Cs4Ba2Cl4IBr3 (Amm2)

Cs4Ba2Cl4IBr3 was derived from Cs2CaCl2I2 (I4/mmm; itself a constructed crystal) by replacing 75% of the I by Br in an ordered pattern, then replacing Ca by Ba.

VASP relaxed the cell in HSE06, with PBE PAW potentials (Cl, Br, I_GW, Cs_sv, Ba_sv_GW), a 520 eV cutoff, Gaussian smearing of 0.02 eV, 25% exact exchange screened at 0.2 1/Å, and energies, forces and stresses corrected to twice the k-points along each axis by r2SCAN's change. A copy was also relaxed with r2SCAN (VASP).

Computing times, on virtual CPUs of a shared Intel Xeon server
Method | k-points | One run
HSE06 (VASP) | 2×2×2 | 4.8 min on 16 CPUs
r2SCAN (VASP) | 4×4×4 | 4.2 min on 16 CPUs
PBE0 (VASP) | 2×2×2 | 3.9 min on 16 CPUs
One run is the wall time to compute the 14-atom cell from scratch, at fixed geometry with those k-points, plus any analysis of its bands, orbitals and charges, which differs between methods. Semilocal runs correct the energies, forces and stresses of HSE06 (VASP) for a coarse k-mesh, and a single run's time leaves them out.

A machine-learned potential finds that this structure, once disturbed, distorts and gains at least 21 meV per atom. Spin-orbit coupling is left out of the properties listed below, though the crystal holds I. The formation energy's elemental references include the Br2 molecule and the I2 molecule. The HSE06 k-mesh is coarse, which can put its gap about 0.05 eV off.

Property | HSE06 | r2SCAN
Band gap (eV) | 5.02 | 4.60
Formation energy (eV/atom) | −2.221 | −2.369
Volume per atom (Å³) | 47.94 | 47.21
Harmonic-mean electron mass (m_e) | 0.412 | 0.414

In HSE06 the gap is direct in this ordered cell; the valence edge is mainly I p.

At 0 K, the machine-learned potential MACE-MPA-0 finds it unstable, with imaginary vibration at the zone centre (down to 53i cm⁻¹).

data_Cs4Ba2Cl4IBr3
_symmetry_space_group_name_H-M 'Amm2'
_symmetry_Int_Tables_number 38
_cell_length_a 8.405
_cell_length_b 8.411
_cell_length_c 18.989
_cell_angle_alpha 90
_cell_angle_beta 90
_cell_angle_gamma 90
loop_
_atom_site_label
_atom_site_fract_x
_atom_site_fract_y
_atom_site_fract_z
Cl1 0.2523 0.2482 0.002
Ba1 0 0 0.0001
Ba2 0.5 0 0.5063
Br1 0 0 0.1677
Br2 0.5 0 0.6719
I1 0.5 0 0.326
Br3 0 0 0.8322
Cs1 0 0 0.3553
Cs2 0.5 0 0.8589
Cs3 0.5 0 0.1294
Cs4 0 0 0.6444